Relaxed surfaces of Sb3InO6 (R-3)

Miller indices refer to the conventional cell with roughly a = 10.1 Å, c = 10.4 Å. A slab's termination, or an adsorbate's site, needn't be the most stable one. Unless it was free, the lattice is the bulk crystal's, which may come from another functional.

A (10-10) slab (8 In, 48 O and 24 Sb atoms), relaxed in r2SCAN+rVV10 with the first 30 atoms held:
80
Lattice="10.3878 0 0 0 10.3866 0 0 0 27.7895" pbc="T T F"
Sb 4.521 2.145 11.623
O 1.717 7.497 11.725
Sb 2.265 5.607 11.865
O 1.602 2 12.211
In 0 3.462 12.395
In 0 8.655 12.395
O 8.785 4.925 12.58
Sb 8.123 1.317 12.926
O 8.671 9.814 13.066
Sb 5.867 4.779 13.167
O 1.44 9.814 13.547
O 5.471 2.89 13.572
O 0.961 4.925 13.691
Sb 3.602 9.07 13.698
O 9.747 2 13.876
O 5.835 8.387 13.914
Sb 1.592 1.317 14.092
O 4.233 5.462 14.099
O 3.754 0.572 14.242
O 10.11 7.497 14.218
Sb 9.715 5.607 14.622
O 6.911 0.572 14.723
Sb 7.459 9.07 14.864
O 6.796 5.462 15.209
In 5.194 1.731 15.394
In 5.194 6.924 15.394
O 3.592 8.387 15.579
Sb 2.929 4.779 15.925
O 3.477 2.89 16.065
Sb 0.673 8.241 16.166
Sb 6.224 8.193 7.462
Sb 3.876 2.401 7.782
O 5.763 1.648 8.006
O 6.04 6.413 8.005
O 4.489 8.963 7.954
O 4.106 4.19 8.217
Sb 7.36 2.181 9.163
O 6.853 9.01 9.299
In 5.015 10.335 9.411
In 5.239 5.289 9.54
O 3.621 1.648 9.643
O 7.038 3.985 9.681
Sb 2.619 8.148 9.913
O 3.522 6.405 10.252
Sb 0.808 1.274 10.37
O 6.218 1.35 10.656
Sb 8.669 5.601 10.668
O 0.631 9.819 10.748
O 6.705 6.387 10.835
O 3.946 9.242 10.844
O 0.727 4.815 10.9
O 9.437 1.906 11.145
Sb 6.989 8.317 11.187
O 4.774 4.054 11.33
O 8.883 7.613 11.265
O 6.698 2.774 16.524
O 0.42 6.333 16.459
Sb 8.593 2.07 16.602
O 6.145 8.481 16.645
O 1.247 1.144 16.946
O 4.467 5.571 16.889
O 4.563 0.568 17.041
O 8.876 4 16.954
Sb 6.913 4.786 17.121
O 9.364 9.036 17.133
Sb 4.386 9.113 17.42
O 1.672 3.982 17.538
Sb 2.574 2.239 17.876
O 8.544 6.402 18.109
O 1.573 8.739 18.146
In 10.342 5.097 18.249
In 0.179 0.052 18.378
O 8.728 1.376 18.49
Sb 8.222 8.206 18.627
O 1.088 6.197 19.572
O 0.705 1.423 19.835
O 9.541 3.974 19.784
O 9.819 8.739 19.784
Sb 1.318 7.985 20.007
Sb 9.358 2.194 20.327

A (14-50) slab (12 In, 72 O and 36 Sb atoms), relaxed in r2SCAN+rVV10 with the first 50 atoms held:
120
Lattice="10.3866 0 0 3.4622 15.8676 0 0 0 28.2743" pbc="T T F"
O 4.034 14.218 11.418
O 4.034 1.587 11.527
O 11.849 12.902 11.702
O 6.352 12.405 11.753
O 8.924 14.51 11.823
O 1.463 2.491 12.525
O 8.924 4.099 12.646
O 4.034 4.596 12.595
O 6.352 15.414 12.821
O 6.352 2.783 12.93
O 8.924 11.992 13.034
Sb 4.779 0.058 13.063
Sb 9.07 9.016 13.059
Sb 2.145 4.643 13.159
Sb 4.779 6.691 13.152
Sb 12.532 11.276 13.249
In 5.193 13.601 13.156
In 10.387 13.601 13.156
Sb 8.241 2.318 13.252
O 11.849 15.209 13.277
O 10.959 8.551 13.382
O 4.034 11.788 13.49
O 2.89 6.738 13.716
O 8.387 7.235 13.665
O 5.462 8.843 13.786
O 11.849 12.692 14.488
O 8.924 14.3 14.609
O 4.034 14.797 14.558
O 2.89 9.747 14.784
O 6.352 12.984 14.893
Sb 5.607 3.349 15.022
O 5.462 6.325 14.997
Sb 4.779 10.258 15.026
Sb 1.317 1.024 15.115
In 1.731 7.934 15.119
In 6.924 7.934 15.119
Sb 12.532 14.843 15.122
Sb 9.07 5.609 15.212
O 8.387 9.542 15.24
Sb 8.241 12.519 15.215
O 7.497 2.884 15.345
O 10.959 6.121 15.453
O 4.925 1.568 15.628
O 9.814 1.071 15.679
O 2 3.176 15.75
O 8.387 7.025 16.451
O 10.959 9.13 16.522
O 5.462 8.633 16.572
O 9.814 4.08 16.748
O 2.89 7.317 16.856
Sb 11.489 8.028 7.414
Sb 5.685 10.461 7.479
O 4.852 8.701 7.604
O 9.703 8.109 7.923
O 12.233 9.854 7.947
O 7.461 10.086 7.937
Sb 8.15 2.446 9.239
O 1.874 7.459 9.2
In 3.56 8.906 9.194
Sb 2.195 4.625 9.347
Sb 5.669 6.379 9.287
In 8.603 9.118 9.347
O 4.9 10.73 9.418
Sb 11.72 11.23 9.358
O 6.35 2.498 9.741
O 8.927 4.3 9.759
O 4.051 4.54 9.766
O 7.48 7.264 9.769
O 9.925 10.8 9.757
O 1.603 2.785 9.854
O 4.65 7.599 10.409
O 2.157 9.846 10.645
O 6.392 5.255 10.877
O 7.513 10.309 10.878
O 8.932 1.827 10.982
Sb 8.3 5.855 11.014
O 9.825 8.287 11.055
Sb 8.304 12.325 11.131
Sb 2.179 1.1 11.224
In 5.188 3.388 11.186
In 10.366 3.399 11.211
O 1.426 5.096 11.251
Sb 11.749 8.002 11.31
Sb 5.605 10.56 11.292
Sb 12.608 14.706 11.261
O 2.036 0.571 17.023
Sb 4.703 6.829 17.013
Sb 11.706 10.975 16.983
Sb 5.562 13.532 16.964
In 3.483 2.268 17.063
In 8.66 2.279 17.088
Sb 1.283 4.567 17.051
Sb 9.007 9.209 17.143
O 7.486 13.247 17.22
O 4.917 3.84 17.292
Sb 9.011 15.679 17.26
O 7.456 0.412 17.397
O 9.798 11.225 17.396
O 4.767 11.688 17.63
O 12.661 13.935 17.865
O 1.859 2.882 18.42
O 9.797 1.127 18.508
O 4.922 1.367 18.515
O 7.499 3.169 18.533
O 7.386 10.735 18.517
O 9.831 14.27 18.506
Sb 1.267 1.042 18.928
Sb 5.591 10.305 18.916
O 12.411 10.805 18.856
In 8.708 12.417 18.927
Sb 5.699 3.221 19.035
Sb 11.642 15.156 18.987
In 3.365 12.629 19.08
O 5.05 14.076 19.075
O 9.85 11.448 20.337
O 5.078 11.681 20.328
O 7.608 13.426 20.351
O 12.459 12.834 20.67
Sb 11.626 11.073 20.796
Sb 5.822 13.506 20.86

A (11-20) slab (4 In, 24 O and 12 Sb atoms), relaxed in r2SCAN+rVV10 with the first 16 atoms held:
40
Lattice="6.925 0 0 -1.7321 8.9953 0 0 0 24.0637" pbc="T T F"
Sb 6.069 2.971 10.108
O 3.18 8.469 10.076
O -1.342 7.081 10.396
O 3.014 2.918 10.874
Sb 2.541 1.01 11.027
O 0.571 1.359 11.037
O 2.595 5.837 11.152
Sb 3.661 7.403 11.7
Sb 0.666 6.09 12.364
O 1.732 7.656 12.912
O 5.488 3.139 13.026
Sb 3.517 3.488 13.037
O 3.045 1.579 13.189
O 5.668 6.412 13.668
Sb -0.01 1.527 13.956
O 1.147 5.024 13.988
Sb 1.429 1.782 7.299
O 2.424 3.277 7.795
O 4.611 7.616 7.904
Sb 2.662 7.963 8.056
O -0.313 1.935 8.412
O 2.021 6.226 8.356
O 2.021 0.55 8.779
Sb -0.871 5.964 8.762
O 4.78 4.538 9.248
In 2.602 4.516 9.431
In -1.675 8.972 9.439
O 0.397 4.447 9.839
O 5.662 0.05 14.225
In 6.001 4.521 14.625
In 1.725 8.977 14.633
O -0.453 8.955 14.816
O 4.038 3.947 15.285
Sb 5.198 7.529 15.302
O 6.372 2.563 15.652
O 2.306 7.267 15.708
Sb 1.665 5.53 16.008
O -0.285 5.877 16.159
O 3.635 1.221 16.268
Sb 4.63 2.716 16.765

A (3-1-21) slab (8 In, 48 O and 24 Sb atoms), relaxed in r2SCAN+rVV10 with the first 32 atoms held:
80
Lattice="6.925 0 0 2.5982 14.4581 0 0 0 27.9494" pbc="T T F"
O 7.401 4.622 11.547
In 3.462 1.866 11.578
O 9.048 13.568 11.609
O 5.62 1.879 11.87
Sb 4.274 10.612 12.071
O 2.303 10.283 12.187
O 6.644 12.388 12.406
Sb 2.398 5.391 12.648
O 3.464 3.732 12.699
Sb 6.915 0.683 12.754
O 4.746 8.886 12.899
In 8.657 12.127 13.194
O 3.045 0.909 13.489
Sb 7.801 9.112 13.633
Sb 5.393 4.404 13.739
O 4.327 6.063 13.688
O 3.745 11.865 13.981
O 8.086 13.97 14.201
Sb 6.116 13.641 14.317
O 2.171 7.916 14.517
O 7.316 5.173 14.84
In 4.329 7.929 14.809
O 8.267 10.685 14.778
O 6.486 7.942 15.102
Sb 2.541 2.217 15.302
O 0.571 1.888 15.418
O 4.912 3.993 15.638
O 4.33 9.796 15.931
Sb 3.264 11.454 15.88
Sb 7.781 6.746 15.986
O 3.014 0.491 16.13
In 6.925 3.732 16.425
Sb 2.24 11.499 7.075
O 4.32 11.972 7.052
O 5.43 8.721 7.158
Sb 6.324 7.081 7.325
O 3.006 9.973 8.102
O 8.048 7.603 8.343
O 7.406 10.521 8.316
In 5.207 10.353 8.379
Sb 4.258 13.469 8.431
O 2.354 12.869 8.492
O 1.347 4.317 8.956
Sb 3.309 4.607 9.008
O 5.712 6.509 9.139
Sb 8.532 9.294 9.36
O 5.097 12.142 9.585
O 3.892 3.072 9.912
In 7.675 6.102 9.993
O 4.867 9.374 10.31
Sb 6.908 3.001 10.427
O 3.564 0.103 10.486
Sb 7.132 12.937 10.524
O 2.827 5.814 10.676
Sb 5.144 7.572 11.111
O 1.267 1.824 11.344
O 7.095 7.668 11.282
Sb 6.18 10.444 16.683
O 5.189 12.114 16.744
Sb 6.068 0.682 16.846
O 3.891 7.009 16.776
O 1.942 3.465 17.278
O 6.372 5.6 17.428
Sb 4.451 5.238 17.727
O 3.167 13.978 17.699
In 5.426 13.971 18.026
O 6.572 2.22 18.097
O 7.586 13.828 18.194
Sb 3.649 8.158 18.504
O 5.996 10.175 18.666
O 2.275 11.384 18.814
O 1.728 8.217 18.92
O 2.508 1.241 19.108
Sb 1.42 2.772 19.066
O 4.111 6.477 19.309
Sb 9.194 13.247 19.368
In 7.954 9.976 19.609
O 4.735 12.757 19.639
Sb 5.054 10.996 20.33
O 6.884 11.005 21.004

A (10-11) slab (8 In, 48 O and 24 Sb atoms), relaxed in r2SCAN+rVV10 with the first 26 atoms held:
80
Lattice="6.925 0 0 1.7321 13.7412 0 0 0 27.9401" pbc="T T F"
O 6.449 1.509 11.894
O 7.316 8.379 11.894
Sb 6.915 3.436 12.165
Sb 7.781 10.306 12.165
O 3.045 3.981 12.706
O 3.911 10.851 12.706
O 4.046 0.842 13.152
O 4.912 7.713 13.152
Sb 2.541 5.988 13.691
Sb 3.408 12.859 13.691
O 7.496 5.752 13.949
O 8.362 12.622 13.949
In 6.059 0.982 13.97
O 5.488 3.083 13.992
In 6.925 7.853 13.97
O 6.354 9.954 13.992
Sb 3.517 2.846 14.249
Sb 4.383 9.717 14.249
O 1.147 1.122 14.788
O 2.013 7.993 14.788
O 3.014 4.854 15.234
O 3.88 11.725 15.234
Sb 6.069 5.399 15.775
Sb 6.935 12.27 15.775
O 5.668 0.456 16.046
O 6.534 7.326 16.046
In 6.454 0.531 7.224
Sb 3.579 2.515 7.383
Sb 5.16 9.268 7.455
O 3.118 0.696 8.184
O 5.344 2.282 8.249
O 4.195 7.729 8.217
O 3.201 4.006 8.518
O 6.843 9.195 8.535
O 4.555 10.745 8.544
O 0.916 2.149 8.596
Sb 6.668 3.768 8.945
Sb 7.359 11.037 9.086
O 2.009 13.331 9.175
Sb 1.78 0.662 9.557
Sb 2.777 7.65 9.579
O 1.935 10.4 10.267
O 1.087 3.963 10.519
In 3.272 4.018 10.57
In 4.101 10.894 10.56
O 2.986 1.803 10.732
O 5.49 3.753 10.698
O 3.559 6.186 10.675
O 4.089 8.701 10.736
O 4.324 13.032 10.744
O 6.363 10.938 10.867
Sb 4.443 0.482 11.236
Sb 5.392 7.263 11.275
Sb 0.667 1.572 16.665
Sb 1.616 8.353 16.704
O 8.353 11.638 17.073
O 1.97 0.134 17.204
O 7.494 5.082 17.242
O 3.073 7.032 17.208
O 3.467 9.544 17.196
O 2.5 2.649 17.265
In 2.787 4.817 17.37
O 4.972 4.871 17.421
In 3.69 11.682 17.38
O 5.856 12.176 17.673
Sb 3.282 1.185 18.361
Sb 4.279 8.173 18.383
O 5.782 9.245 18.766
Sb 7.357 11.539 18.854
Sb 6.316 5.067 18.995
O 5.143 6.685 19.344
O 2.858 4.829 19.422
O 3.236 11.831 19.396
O 7.873 13.381 19.405
O 1.864 1.106 19.723
O 7.64 6.553 19.691
O 2.941 8.138 19.756
Sb 2.631 13.308 20.485
Sb 2.48 6.32 20.557
In 6.53 8.304 20.716

A (10-10) slab (12 In, 72 O and 36 Sb atoms), relaxed in r2SCAN+rVV10 with the first 42 atoms held:
120
Lattice="10.3878 0 0 0 10.3866 0 0 0 33.7869" pbc="T T F"
O 9.747 2 13.876
O 5.835 8.387 13.914
Sb 1.592 1.317 14.092
O 4.233 5.462 14.099
O 3.754 0.572 14.242
O 10.11 7.497 14.218
Sb 9.715 5.607 14.622
O 6.911 0.572 14.723
Sb 7.459 9.07 14.864
O 6.796 5.462 15.209
In 5.194 1.731 15.394
In 5.194 6.924 15.394
O 3.592 8.387 15.579
Sb 2.929 4.779 15.925
O 3.477 2.89 16.065
Sb 0.673 8.241 16.166
O 6.633 2.89 16.546
O 0.278 6.352 16.57
Sb 8.796 2.145 16.697
O 6.155 8.387 16.689
O 0.641 1.463 16.913
O 4.553 5.462 16.874
Sb 6.786 4.779 17.09
O 9.427 8.924 17.098
O 4.916 0.572 17.217
O 8.948 4.034 17.241
Sb 4.521 9.07 17.621
O 1.717 4.034 17.722
Sb 2.265 2.145 17.862
O 1.602 8.924 18.208
In 0 0 18.393
In 0 5.193 18.393
O 8.785 1.463 18.578
Sb 8.123 8.241 18.923
O 8.671 6.352 19.064
Sb 5.867 1.317 19.165
O 1.44 6.352 19.544
O 5.471 9.814 19.569
O 0.961 1.463 19.688
Sb 3.602 5.607 19.695
O 5.835 4.925 19.911
O 9.747 8.924 19.873
Sb 6.357 8.288 7.436
Sb 3.868 2.488 7.749
O 4.636 9.15 7.713
O 5.761 1.79 7.99
O 6.051 6.524 8.011
O 4.085 4.281 8.176
Sb 7.316 2.257 9.192
O 6.825 9.115 9.317
In 4.949 10.363 9.339
In 5.181 5.388 9.5
O 3.596 1.715 9.605
O 7.01 4.091 9.726
Sb 2.375 8.222 9.837
O 3.442 6.464 10.19
Sb 0.795 1.272 10.329
Sb 8.514 5.698 10.425
O 6.148 1.411 10.635
O 3.75 9.308 10.688
O 0.687 9.794 10.739
O 1.11 4.558 10.823
O 6.632 6.459 10.797
O 9.439 1.892 11.133
O 8.788 7.698 11.247
Sb 6.935 8.403 11.205
O 4.634 4.089 11.326
O 1.465 7.438 11.487
Sb 4.425 2.148 11.589
Sb 2.43 5.628 11.762
O 1.612 1.906 12.114
O 8.787 4.915 12.193
In 0.008 3.538 12.286
In 10.355 8.674 12.406
Sb 8.129 1.366 12.943
O 8.62 9.836 13.021
Sb 5.839 4.732 13.182
O 5.425 2.862 13.594
Sb 3.575 9.07 13.694
O 1.412 9.792 13.676
O 0.861 4.739 13.828
O 4.333 2.186 19.959
O 3.782 7.519 20.111
Sb 1.619 8.241 20.093
O 10.156 4.062 20.193
Sb 9.743 2.192 20.605
Sb 7.453 5.558 20.844
O 6.962 7.475 20.765
In 5.227 8.637 21.381
In 5.186 3.387 21.501
O 6.794 2.009 21.594
O 3.582 5.019 21.672
Sb 2.764 1.296 22.025
Sb 0.769 4.776 22.197
O 3.729 9.873 22.3
O 0.56 2.835 22.461
O 6.793 9.613 22.54
Sb 8.646 8.908 22.582
O 6.143 5.032 22.654
O 8.949 0.465 22.99
O 4.084 2.366 22.964
O 4.506 7.517 23.048
O 1.444 8.003 23.099
O 9.433 5.513 23.151
Sb 7.067 1.226 23.362
Sb 4.399 5.653 23.458
O 1.752 0.46 23.596
Sb 2.818 9.089 23.95
O 8.572 2.833 24.06
O 1.598 5.21 24.181
In 0.013 1.537 24.287
In 0.245 6.948 24.448
O 8.757 8.196 24.47
Sb 8.266 4.668 24.595
O 1.109 2.643 25.611
O 9.531 0.401 25.776
O 9.821 5.134 25.797
Sb 1.326 4.436 26.038
O 0.558 8.161 26.074
Sb 9.224 9.023 26.351

A (14-50) slab (18 In, 108 O and 54 Sb atoms), relaxed in r2SCAN+rVV10 with the first 60 atoms held:
180
Lattice="10.3866 0 0 3.4622 15.8676 0 0 0 34.1636" pbc="T T F"
O 11.849 12.692 14.488
O 8.924 14.3 14.609
O 4.034 14.797 14.558
O 2.89 9.747 14.784
O 6.352 12.984 14.893
Sb 5.607 3.349 15.022
O 5.462 6.325 14.997
Sb 4.779 10.258 15.026
Sb 1.317 1.024 15.115
In 1.731 7.934 15.119
In 6.924 7.934 15.119
Sb 12.532 14.843 15.122
Sb 9.07 5.609 15.212
O 8.387 9.542 15.24
Sb 8.241 12.519 15.215
O 7.497 2.884 15.345
O 10.959 6.121 15.453
O 4.925 1.568 15.628
O 9.814 1.071 15.679
O 2 3.176 15.75
O 8.387 7.025 16.451
O 10.959 9.13 16.522
O 5.462 8.633 16.572
O 9.814 4.08 16.748
O 2.89 7.317 16.856
O 2 0.658 16.961
Sb 1.317 4.591 16.989
Sb 5.607 13.549 16.986
In 3.462 2.267 17.082
In 8.655 2.267 17.082
Sb 9.07 9.176 17.085
Sb 11.704 11.225 17.078
O 4.925 3.875 17.203
Sb 4.779 6.852 17.178
Sb 9.07 15.81 17.175
O 7.497 13.084 17.308
O 7.497 0.454 17.416
O 9.814 11.271 17.642
O 4.925 11.768 17.591
O 12.386 13.377 17.713
O 4.925 1.358 18.414
O 2 2.966 18.535
O 7.497 3.463 18.485
O 9.814 14.28 18.711
O 9.814 1.65 18.819
Sb 2.145 7.882 18.949
O 12.386 10.859 18.924
Sb 5.607 3.509 19.048
Sb 8.241 5.558 19.042
In 3.462 12.467 19.045
In 8.655 12.467 19.045
Sb 11.704 14.792 18.952
Sb 1.317 1.185 19.141
Sb 5.607 10.143 19.138
O 4.925 14.076 19.166
O 4.034 7.417 19.271
O 7.497 10.654 19.379
O 6.352 5.604 19.605
O 1.463 6.101 19.554
O 8.924 7.71 19.676
Sb 11.375 8.138 7.381
O 4.63 9.024 7.381
Sb 5.649 10.67 7.544
O 9.595 8.106 7.917
O 7.352 10.049 8.047
O 11.99 9.974 7.96
In 3.504 8.982 9.083
O 1.817 7.563 9.15
Sb 8.038 2.454 9.292
Sb 5.577 6.242 9.325
Sb 2.084 4.646 9.409
In 8.499 9.005 9.396
Sb 11.555 11.281 9.443
O 4.798 10.764 9.464
O 6.213 2.652 9.667
O 1.513 2.834 9.801
O 7.483 7.124 9.809
O 8.875 4.245 9.907
O 3.964 4.634 9.889
O 9.755 10.799 9.951
O 4.623 7.646 10.255
O 12.464 9.878 10.619
O 7.394 10.195 10.914
Sb 8.147 12.131 10.929
O 8.699 1.784 11.044
O 6.284 5.255 10.986
O 9.831 8.182 11.049
Sb 2.226 0.628 11.08
Sb 8.24 5.78 11.089
In 5.092 3.371 11.235
Sb 11.776 7.998 11.237
In 10.415 3.112 11.29
Sb 12.606 14.7 11.272
O 1.389 5.042 11.357
Sb 5.445 10.43 11.358
O 3.994 1.567 11.573
O 4.077 14.476 11.603
O 11.936 12.822 11.709
O 6.189 12.225 11.792
O 9.267 14.882 11.761
O 1.152 1.667 12.316
O 6.472 15.259 12.586
O 8.926 12.038 12.731
O 4.033 4.609 12.765
Sb 4.831 0.202 12.948
O 6.365 2.96 12.951
O 9.283 3.764 12.951
Sb 4.781 6.606 13.137
Sb 9.142 8.995 13.059
In 5.196 13.587 13.149
In 10.308 13.609 13.069
Sb 2.125 4.759 13.248
O 11.952 15.103 13.172
Sb 8.174 2.186 13.3
Sb 12.483 11.283 13.253
O 10.995 8.453 13.408
O 4.008 11.753 13.436
O 8.351 7.257 13.637
O 2.842 6.613 13.777
O 5.518 8.905 13.785
O 4.869 11.496 20.379
O 7.545 13.788 20.386
O 12.422 13.144 20.526
O 6.379 8.648 20.728
O 9.778 11.948 20.756
Sb 9.137 2.348 20.863
Sb 8.29 9.118 20.911
Sb 8.261 15.642 20.916
O 8.821 5.298 20.991
In 5.19 6.814 21.014
Sb 5.606 13.796 21.026
In 10.466 6.792 21.095
Sb 11.631 11.406 21.105
O 8.028 0.77 21.213
O 0.559 1.574 21.213
Sb 2.093 4.332 21.216
O 11.848 8.363 21.433
O 6.354 15.792 21.399
O 3.914 5.142 21.578
O 5.773 2.867 21.848
O 11.506 5.519 22.402
O 4.198 8.176 22.372
O 8.837 7.579 22.454
O 2.93 2.967 22.59
O 6.309 5.925 22.561
Sb 4.942 9.972 22.806
O 8.998 15.359 22.807
In 1.833 1.163 22.928
In 6.896 1.422 22.873
Sb 8.167 5.702 22.892
Sb 8.997 12.403 22.926
O 8.612 2.75 23.119
Sb 4.699 3.906 23.084
O 10.942 12.219 23.114
Sb 12.533 14.621 23.075
Sb 2.24 8.271 23.234
O 2.992 10.206 23.249
O 4.103 15.146 23.177
O 8.309 10.523 23.544
O 5.764 12.756 23.908
O 11.018 9.602 24.213
O 8.436 0.288 24.257
O 6.423 15.767 24.274
O 5.411 1.699 24.362
O 2.904 13.277 24.355
O 0.712 1.882 24.497
Sb 9.218 9.12 24.72
O 5.589 9.637 24.699
In 12.274 11.396 24.767
Sb 4.81 14.159 24.838
Sb 8.302 15.755 24.755
Sb 9.273 2.079 24.872
O 8.57 12.838 25.013
In 6.883 11.419 25.081
O 3.035 10.352 26.117
O 8.783 10.427 26.204
O 11.178 12.295 26.247
Sb 4.738 9.731 26.619
O 5.756 11.377 26.783
Sb 9.399 12.263 26.782

A (11-20) slab (6 In, 36 O and 18 Sb atoms), relaxed in r2SCAN+rVV10 with the first 26 atoms held:
60
Lattice="6.925 0 0 -1.7321 8.9953 0 0 0 29.2576" pbc="T T F"
O 0.571 1.359 11.037
O 2.595 5.837 11.152
Sb 3.661 7.403 11.7
Sb 0.666 6.09 12.364
O 1.732 7.656 12.912
O 5.488 3.139 13.026
Sb 3.517 3.488 13.037
O 3.045 1.579 13.189
O 5.668 6.412 13.668
Sb -0.01 1.527 13.956
O 1.147 5.024 13.988
O 5.62 0.093 14.351
In 3.462 0 14.629
In -0.866 4.498 14.629
O -0.427 8.903 14.906
O 4.046 3.971 15.27
Sb 5.203 7.469 15.302
O -0.476 2.583 15.59
O 2.148 7.416 16.068
Sb 1.675 5.507 16.221
O -0.295 5.857 16.231
O 3.461 1.339 16.346
Sb 4.527 2.905 16.894
Sb 1.532 1.593 17.558
O 2.598 3.159 18.106
O 4.622 7.636 18.22
Sb 1.381 1.816 7.273
O 2.353 3.328 7.777
O 4.593 7.619 7.887
Sb 2.655 7.999 8.049
O 6.552 1.927 8.37
O 1.942 6.293 8.414
O 2.012 0.604 8.739
Sb -0.866 5.944 8.66
O 4.717 4.537 9.179
In 2.524 4.54 9.423
In -1.642 8.965 9.434
O 0.307 4.437 9.787
Sb 5.909 2.997 10
O 3.205 8.518 10.041
O -1.216 7.041 10.296
O 2.972 2.975 10.925
Sb 2.527 1.061 11.042
Sb 2.666 7.934 18.216
O 2.221 6.021 18.332
O 6.409 1.954 18.962
O 1.988 0.478 19.217
Sb -0.716 5.999 19.258
O 4.886 4.558 19.47
In 6.835 0.03 19.824
In 2.669 4.455 19.835
O 0.476 4.459 20.079
O 3.181 8.392 20.519
Sb 6.059 3.052 20.598
O 3.251 2.703 20.843
O -1.359 7.069 20.887
Sb 2.538 0.996 21.209
O 0.6 1.377 21.37
O 2.839 5.667 21.48
Sb 3.812 7.179 21.985
